Relaxed surfaces of B2CaO4 (I-4)

Miller indices refer to the conventional cell with roughly a = 4.6 Å, c = 6.3 Å. A slab's termination, or an adsorbate's site, needn't be the most stable one. Unless it was free, the lattice is the bulk crystal's, which may come from another functional.

A (100) slab (20 B, 10 Ca and 40 O atoms), relaxed in r2SCAN:
70
Lattice="6.2823 0 0 0 9.1741 0 0 0 26.5401" pbc="T T F"
O 4.973 4.908 6.966
B 3.863 4.617 7.556
O 3.46 3.303 7.818
O 1.093 3.291 8.127
O 2.969 5.568 8.236
Ca 0.34 5.524 8.257
O 4.55 7.363 8.302
B 2.304 3.05 8.58
Ca 5.462 2.421 8.831
B 3.466 6.724 8.819
O 4.299 0.501 8.927
B 4.951 8.526 9.021
O 2.625 2.68 9.898
O 5.399 4.443 9.9
O 5.932 8.275 9.92
O 2.911 7.172 9.998
O 0.869 1.139 10.374
O 1.023 5.763 10.485
B 1.603 2.305 10.927
Ca 3.375 4.657 10.896
Ca 3.284 0.124 10.984
B 0.046 4.671 10.97
B 0.28 9.079 10.955
B 1.813 6.827 11.065
O 0.808 3.444 11.361
O 1.273 8.128 11.523
O 5.625 0.387 12.054
O 2.338 1.821 12.136
O 5.626 5.186 12.17
O 2.461 6.261 12.248
O 4.103 3.437 12.657
O 4.069 7.982 12.848
Ca 0.174 2.22 13.245
B 3.253 2.345 13.194
B 4.837 0 13.27
B 4.864 4.587 13.27
B 3.253 6.829 13.346
Ca 0.174 6.954 13.295
O 4.069 1.192 13.692
O 4.103 5.737 13.883
O 2.461 2.913 14.292
O 5.626 3.988 14.37
O 2.338 7.353 14.405
O 5.625 8.787 14.486
O 1.273 1.047 15.017
O 0.808 5.73 15.179
B 1.813 2.347 15.475
B 0.28 0.095 15.585
B 0.046 4.503 15.57
Ca 3.375 4.517 15.644
B 1.603 6.869 15.613
Ca 3.284 9.05 15.556
O 1.023 3.411 16.055
O 0.869 8.035 16.166
O 2.911 2.002 16.542
O 5.932 0.899 16.62
O 5.399 4.731 16.64
O 2.625 6.494 16.642
B 4.951 0.649 17.519
O 4.299 8.674 17.613
B 3.466 2.45 17.721
Ca 5.462 6.753 17.709
B 2.304 6.124 17.96
O 4.55 1.811 18.238
Ca 0.34 3.65 18.283
O 2.969 3.606 18.304
O 1.093 5.883 18.413
O 3.46 5.872 18.722
B 3.863 4.557 18.984
O 4.973 4.266 19.574

A (100) slab (10 B, 5 Ca and 20 O atoms), relaxed in r2SCAN with the first 14 atoms held:
35
Lattice="4.5871 0 0 0 6.2823 0 0 0 25.8788" pbc="T T F"
B 0 0 10.977
B 2.294 1.571 10.977
Ca 0 3.141 10.977
O 1.121 0.823 11.488
O 2.805 2.318 12.149
O 4.075 5.459 12.097
O 1.173 3.964 12.758
Ca 2.294 0 13.27
B 2.294 3.141 13.27
B 0 4.712 13.27
O 3.414 3.964 13.782
O 1.782 2.318 14.391
O 0.512 5.459 14.443
O 3.467 0.823 15.052
O 2.566 2.297 7.584
O 4.36 5.831 7.831
Ca 2.203 0.176 8.227
O 1.407 4.162 8.211
B 2.38 3.176 8.653
B 0.12 4.773 8.674
O 3.673 3.779 9.021
O 1.843 2.45 9.905
O 0.567 5.372 9.995
O 3.444 0.787 10.459
B 2.262 1.528 15.512
Ca 4.555 3.1 15.465
B 4.573 6.238 15.53
O 1.142 0.768 16.102
O 4.008 5.357 16.571
O 2.763 2.366 16.782
O 0.963 3.737 17.506
B 2.304 3.429 17.556
B 4.493 4.793 17.837
Ca 2.274 0.031 17.994
O 3.198 4.143 18.334

A (110) slab (16 B, 8 Ca and 32 O atoms), relaxed in r2SCAN:
56
Lattice="6.2823 0 0 0 6.4871 0 0 0 27.9942" pbc="T T F"
O 3.53 2.596 6.822
B 4.341 1.642 6.896
O 5.153 0.701 7.06
Ca 2.571 3.712 8.445
O 0.32 3.963 8.403
O 2.184 5.985 8.428
Ca 6.269 6.245 8.706
B 2.996 6.217 9.445
B 0.095 3.192 9.452
O 0.852 1.984 9.619
O 4.013 5.243 9.647
O 2.879 0.775 10.345
O 5.514 3.549 10.472
B 1.773 1.686 10.745
B 4.811 4.824 10.831
O 5.71 5.968 11.11
O 2.324 2.98 11.183
O 1.091 1.062 11.927
O 4.036 4.495 12.016
B 3.209 3.319 12.338
B 0.139 6.461 12.297
Ca 3.211 0.05 12.532
Ca 0.204 3.156 12.455
O 4.023 2.16 12.745
O 0.873 5.32 12.905
O 5.528 0.5 13.391
O 2.381 3.67 13.542
B 4.774 1.666 13.923
B 1.633 4.821 14.071
O 5.522 2.817 14.452
O 2.387 5.987 14.604
O 4.014 1.167 15.089
O 0.882 4.327 15.249
Ca 3.345 3.331 15.539
Ca 0.07 6.437 15.462
B 3.28 0.026 15.697
B 0.068 3.168 15.656
O 0.895 1.992 15.978
O 4.232 5.425 16.067
O 5.465 3.507 16.811
O 2.569 0.519 16.884
B 1.67 1.663 17.164
B 4.914 4.801 17.25
O 2.373 2.939 17.523
O 6.02 5.713 17.649
O 0.872 1.244 18.347
O 3.993 4.503 18.376
B 6.137 0.27 18.549
B 3.236 3.295 18.542
Ca 3.128 0.242 19.288
Ca 5.712 2.775 19.549
O 5.325 0.502 19.566
O 3.461 2.524 19.591
O 2.012 5.786 20.934
B 1.2 4.845 21.098
O 0.389 3.891 21.172
